Relaxed surfaces of Zr2RhCu (Fm-3m)

Miller indices refer to the conventional cell with roughly a = 6.5 Å. A slab's termination, or an adsorbate's site, needn't be the most stable one. Unless it was free, the lattice is the bulk crystal's, which may come from another functional.

A (110) slab (7 Cu, 7 Rh and 14 Zr atoms), relaxed in r2SCAN+rVV10:
28
Lattice="4.6141 0 0 0 6.5254 0 0 0 28.8424" pbc="T T F"
Zr 2.307 1.595 7.344
Zr 2.307 4.931 7.344
Cu 0 3.263 7.599
Rh 0 0 7.798
Rh 2.307 3.263 9.353
Cu 2.307 0 9.595
Zr 0 1.659 9.833
Zr 0 4.866 9.833
Zr 2.307 1.633 12.085
Zr 2.307 4.892 12.085
Rh 0 0 12.181
Cu 0 3.263 12.227
Cu 2.307 0 14.421
Zr 0 1.619 14.421
Rh 2.307 3.263 14.421
Zr 0 4.906 14.421
Cu 0 3.263 16.615
Rh 0 0 16.661
Zr 2.307 1.633 16.757
Zr 2.307 4.892 16.757
Zr 0 1.659 19.009
Zr 0 4.866 19.009
Cu 2.307 0 19.248
Rh 2.307 3.263 19.489
Rh 0 0 21.044
Cu 0 3.263 21.243
Zr 2.307 1.595 21.499
Zr 2.307 4.931 21.499

A (111) slab (8 Cu, 8 Rh and 16 Zr atoms), relaxed in r2SCAN+rVV10 with the first 14 atoms held:
32
Lattice="4.6141 0 0 0 7.9919 0 0 0 30.0697" pbc="T T F"
Zr 0 0 12.209
Zr 2.307 3.996 12.209
Rh 0 2.664 13.151
Rh 2.307 6.66 13.151
Zr 2.307 1.332 14.093
Zr 0 5.328 14.093
Cu 0 0 15.035
Cu 2.307 3.996 15.035
Zr 0 2.664 15.977
Zr 2.307 6.66 15.977
Rh 2.307 1.332 16.919
Rh 0 5.328 16.919
Zr 0 0 17.86
Zr 2.307 3.996 17.86
Cu 0 2.705 7.811
Zr 2.307 1.282 8.382
Zr 0 5.378 8.469
Rh 2.307 3.974 9.404
Rh 0 0.017 9.492
Zr 0 2.679 10.342
Zr 2.307 6.642 10.272
Cu 2.307 1.322 11.07
Cu 0 5.34 11.198
Cu 2.307 6.648 18.871
Cu 0 2.674 19
Zr 2.307 1.317 19.728
Zr 0 5.346 19.798
Rh 2.307 3.979 20.578
Rh 0 0.022 20.666
Zr 2.307 6.609 21.601
Zr 0 2.714 21.688
Cu 2.307 1.291 22.259

A (331) slab (14 Cu, 14 Rh and 28 Zr atoms), relaxed in r2SCAN+rVV10 with the first 22 atoms held:
56
Lattice="9.2283 0 0 2.3071 10.0563 0 0 0 25.4791" pbc="T T F"
Zr 2.307 8.998 10.868
Zr 6.921 8.998 10.868
Rh 4.614 7.41 11.243
Rh 9.228 7.41 11.243
Zr 2.307 5.822 11.617
Zr 6.921 5.822 11.617
Cu 4.614 4.234 11.991
Cu 9.228 4.234 11.991
Zr 2.307 2.646 12.365
Zr 6.921 2.646 12.365
Rh 4.614 1.059 12.74
Rh 9.228 1.059 12.74
Zr 4.614 9.527 13.114
Zr 9.228 9.527 13.114
Cu 2.307 7.939 13.488
Cu 6.921 7.939 13.488
Zr 4.614 6.351 13.862
Zr 9.228 6.351 13.862
Rh 2.307 4.763 14.237
Rh 6.921 4.763 14.237
Zr 4.614 3.176 14.611
Zr 9.228 3.176 14.611
Cu 4.617 2.992 7.746
Zr 6.972 1.585 7.949
Zr 2.257 1.596 7.953
Rh 9.225 0.087 8.532
Rh 4.621 0.158 8.532
Zr 4.626 8.517 8.544
Zr 9.218 8.489 8.549
Cu 2.3 6.923 9.129
Cu 6.93 6.905 9.126
Zr 4.614 5.302 9.273
Zr 9.229 5.259 9.304
Rh 2.315 3.692 9.832
Rh 6.916 3.68 9.835
Zr 9.229 2.186 10.141
Zr 4.615 2.174 10.179
Cu 2.317 0.481 10.382
Cu 6.911 0.478 10.372
Cu 2.297 1.637 15.097
Cu 6.931 1.639 15.107
Zr 2.306 10 15.301
Zr 6.92 9.988 15.338
Rh 4.606 8.481 15.647
Rh 9.234 8.493 15.644
Zr 2.307 6.872 16.206
Zr 6.921 6.915 16.175
Cu 4.622 5.25 16.35
Cu 9.219 5.268 16.353
Rh 4.617 2.03 16.947
Rh 9.221 1.959 16.947
Zr 2.295 3.657 16.935
Zr 6.932 3.684 16.93
Zr 2.357 0.522 17.526
Zr 6.87 0.532 17.53
Cu 2.304 9.182 17.733

A (100) slab (5 Cu, 5 Rh and 10 Zr atoms), relaxed in r2SCAN+rVV10 with the first 8 atoms held:
20
Lattice="4.6141 0 0 0 4.6141 0 0 0 29.6821" pbc="T T F"
Rh 0 0 12.394
Cu 2.307 2.307 12.394
Zr 2.307 0 14.025
Zr 0 2.307 14.025
Cu 0 0 15.657
Rh 2.307 2.307 15.657
Zr 2.307 0 17.288
Zr 0 2.307 17.288
Zr 2.307 0 7.601
Zr 0 2.307 7.601
Cu 0 0 9.056
Rh 2.307 2.307 9.092
Zr 2.307 0 10.762
Zr 0 2.307 10.762
Rh 0 0 18.899
Cu 2.307 2.307 18.902
Zr 2.307 0 20.596
Zr 0 2.307 20.596
Rh 2.307 2.307 21.902
Cu 0 0 22.139
